Relaxed surfaces of SbVO4 (I41/amd)

Miller indices refer to the conventional cell with roughly a = 7.2 Å, c = 6.3 Å. A slab's termination, or an adsorbate's site, needn't be the most stable one. Unless it was free, the lattice is the bulk crystal's, which may come from another functional.

A (101) slab (24 O, 6 Sb and 6 V atoms), relaxed in r2SCAN+rVV10 with the first 12 atoms held:
36
Lattice="5.9428 0 0 -1.7068 5.6925 0 0 0 27.5949" pbc="T T F"
Sb 3.192 4.258 12.02
O 0.553 0.163 12.384
O 2.12 2.27 12.384
O -0.851 2.845 12.692
O 1.596 5.446 13.149
V 1.928 0.777 13.205
V 4.899 2.988 14.39
O 3.524 4.011 14.446
O 1.735 0.92 14.903
O 4.707 1.495 15.211
O 0.331 3.601 15.211
Sb 1.928 5.199 15.575
Sb 1.524 1.077 7.547
O 3.081 2.595 7.758
O -1.189 4.842 7.758
O 1.8 5.294 8.014
O -0.061 2.256 8.2
V 4.482 3.298 8.361
O 1.815 0.86 9.531
V 1.531 5.494 9.614
O 4.409 3.353 10.129
O 4.584 0.436 10.507
O 1.31 4.023 10.507
Sb 0.084 2.149 10.881
Sb 0.801 1.615 16.714
O 2.244 3.328 17.088
O 3.811 5.434 17.088
O 2.419 0.411 17.465
V 3.589 3.963 17.981
O 5.012 2.904 18.064
V 2.345 0.466 19.233
O 0.945 1.508 19.395
O 3.32 4.163 19.581
O 3.746 1.17 19.837
O 0.367 4.615 19.837
Sb -0.639 2.687 20.048

A (100) slab (24 O, 6 Sb and 6 V atoms), relaxed in r2SCAN+rVV10 with the first 12 atoms held:
36
Lattice="6.3696 0 0 0 7.0956 0 0 0 24.2812" pbc="T T F"
O 2.878 1.774 10.828
O 3.492 5.322 10.828
O 5.084 0.461 12.141
Sb 0.796 1.774 12.141
V 3.981 1.774 12.141
O 5.084 3.087 12.141
O 1.285 4.009 12.141
V 2.389 5.322 12.141
Sb 5.573 5.322 12.141
O 1.285 6.635 12.141
O 2.878 1.774 13.453
O 3.492 5.322 13.453
O 0.303 1.774 7.352
O 6.067 5.322 7.352
V 5.572 1.774 8.614
V 0.798 5.322 8.614
O 4.58 0.396 8.703
Sb 2.115 1.774 8.67
O 4.58 3.152 8.703
O 1.79 3.944 8.703
Sb 4.255 5.322 8.67
O 1.79 6.7 8.703
O 0.435 1.774 9.91
O 5.935 5.322 9.91
O 0.435 1.774 14.371
O 5.935 5.322 14.371
O 4.58 0.396 15.579
Sb 2.115 1.774 15.612
O 4.58 3.152 15.579
O 1.79 3.944 15.579
Sb 4.255 5.322 15.612
O 1.79 6.7 15.579
V 5.572 1.774 15.667
V 0.798 5.322 15.667
O 0.303 1.774 16.929
O 6.067 5.322 16.929

A (301) slab (40 O, 10 Sb and 10 V atoms), relaxed in r2SCAN+rVV10 with the first 24 atoms held:
60
Lattice="7.0956 0 0 -3.5478 10.1919 0 0 0 26.1044" pbc="T T F"
V -1.774 8.93 11.112
O -0.461 7.896 11.496
O 4.009 7.896 11.496
O 5.322 3.536 11.715
Sb 1.774 7.437 11.666
O 1.774 2.96 11.928
O 1.774 0.229 11.959
Sb -1.774 5.944 12.221
O 1.774 9.845 12.173
O 0.461 5.486 12.391
O 3.087 5.486 12.391
V 1.774 4.451 12.775
V 5.322 2.959 13.329
O -0.461 1.924 13.713
O 4.009 1.924 13.713
Sb 1.774 1.466 13.884
O 1.774 7.757 13.932
O -1.774 7.181 14.146
O 5.322 4.45 14.176
O 1.774 3.874 14.39
Sb 1.774 10.165 14.438
O -3.087 9.706 14.608
O -0.461 9.706 14.608
V -1.774 8.672 14.992
O 1.774 5.397 7.324
O 5.322 4.878 7.575
Sb 1.774 7.545 7.993
O -0.353 7.257 8.161
O 3.901 7.257 8.161
V -1.774 6.369 8.376
V 1.774 4.76 8.872
O 0.403 3.84 9.287
O 3.144 3.84 9.287
Sb 5.322 3.616 9.354
O -1.774 9.554 9.56
O 1.774 6.345 9.698
O 1.774 8.927 9.678
O -1.774 5.577 10.015
Sb 1.774 1.52 10.21
O -0.39 1.185 10.302
O 3.938 1.185 10.302
V 5.322 0.237 10.567
V 1.774 7.173 15.537
O 0.39 6.225 15.803
O 3.158 6.225 15.803
Sb -1.774 5.89 15.895
O 1.774 1.833 16.09
O 5.322 1.065 16.407
O 1.774 8.675 16.427
O -1.774 8.048 16.544
O -0.403 3.57 16.817
O 3.951 3.57 16.817
Sb 1.774 3.794 16.75
V 5.322 2.65 17.232
V 1.774 1.041 17.729
O 0.353 0.153 17.944
O 3.195 0.153 17.944
Sb 1.774 10.056 18.112
O 1.774 2.532 18.53
O 5.322 2.013 18.78
